Relaxed crystal structures

Ac2AsTe (Pmmn), relaxed in r2SCAN+rVV10:
{"group": "Pmmn", "origin": 2, "cell": {"a": 4.579, "b": 6.55, "c": 9.365}, "sites": [["Ac", "2a", 0.25, 0.25, 0.1075], ["Ac", "2a", 0.25, 0.25, 0.6505], ["As", "2b", 0.25, 0.75, 0.1238], ["Te", "2b", 0.25, 0.75, 0.6206]]}

Ac2PtTe (P63/mmc), relaxed in r2SCAN+rVV10:
{"group": "P6_3/mmc", "cell": {"a": 4.412, "c": 16.28}, "sites": [["Ac", "4f", "1/3", "2/3", 0.6054], ["Pt", "2a", 0, 0, 0], ["Te", "2c", "1/3", "2/3", 0.25]]}

Ac2Ga2Te (R-3m), relaxed in r2SCAN+rVV10:
{"group": "R-3m", "cell": {"a": 4.454, "c": 26.715}, "sites": [["Ac", "6c", 0, 0, 0.416], ["Ga", "6c", 0, 0, 0.1778], ["Te", "3a", 0, 0, 0]]}

Ac2SnTe (R-3m), no spin, relaxed in r2SCAN+rVV10:
{"group": "R-3m", "cell": {"a": 4.813, "c": 23.515}, "sites": [["Ac", "6c", 0, 0, 0.255], ["Sn", "3a", 0, 0, 0], ["Te", "3b", 0, 0, 0.5]]}

Ac2Ge2Te (R-3m), relaxed in r2SCAN+rVV10:
{"group": "R-3m", "cell": {"a": 4.535, "c": 25.795}, "sites": [["Ac", "6c", 0, 0, 0.4181], ["Ge", "6c", 0, 0, 0.1707], ["Te", "3a", 0, 0, 0]]}

Ac4Pt3Te (P63/mmc), relaxed in r2SCAN+rVV10:
{"group": "P6_3/mmc", "cell": {"a": 4.418, "c": 30.129}, "sites": [["Ac", "4e", 0, 0, 0.1725], ["Ac", "4f", "1/3", "2/3", 0.0576], ["Pt", "2a", 0, 0, 0], ["Pt", "4f", "1/3", "2/3", 0.6175], ["Te", "2c", "1/3", "2/3", 0.25]]}

AcBiTe (I4/mmm), relaxed in r2SCAN+rVV10:
{"group": "I4/mmm", "cell": {"a": 4.584, "c": 20.102}, "sites": [["Bi", "4c", 0, 0.5, 0], ["Ac", "4e", 0, 0, 0.1428], ["Te", "4e", 0, 0, 0.3131]]}

AcMgTe (I4/mmm), relaxed in r2SCAN+rVV10:
{"group": "I4/mmm", "cell": {"a": 4.722, "c": 18.056}, "sites": [["Mg", "4c", 0, 0.5, 0], ["Ac", "4e", 0, 0, 0.1513], ["Te", "4e", 0, 0, 0.3376]]}

AcTe (Fm-3m), relaxed in r2SCANh:
{"group": "Fm-3m", "cell": {"a": 6.696}, "sites": [["Ac", "4a", 0, 0, 0], ["Te", "4b", 0.5, 0.5, 0.5]]}
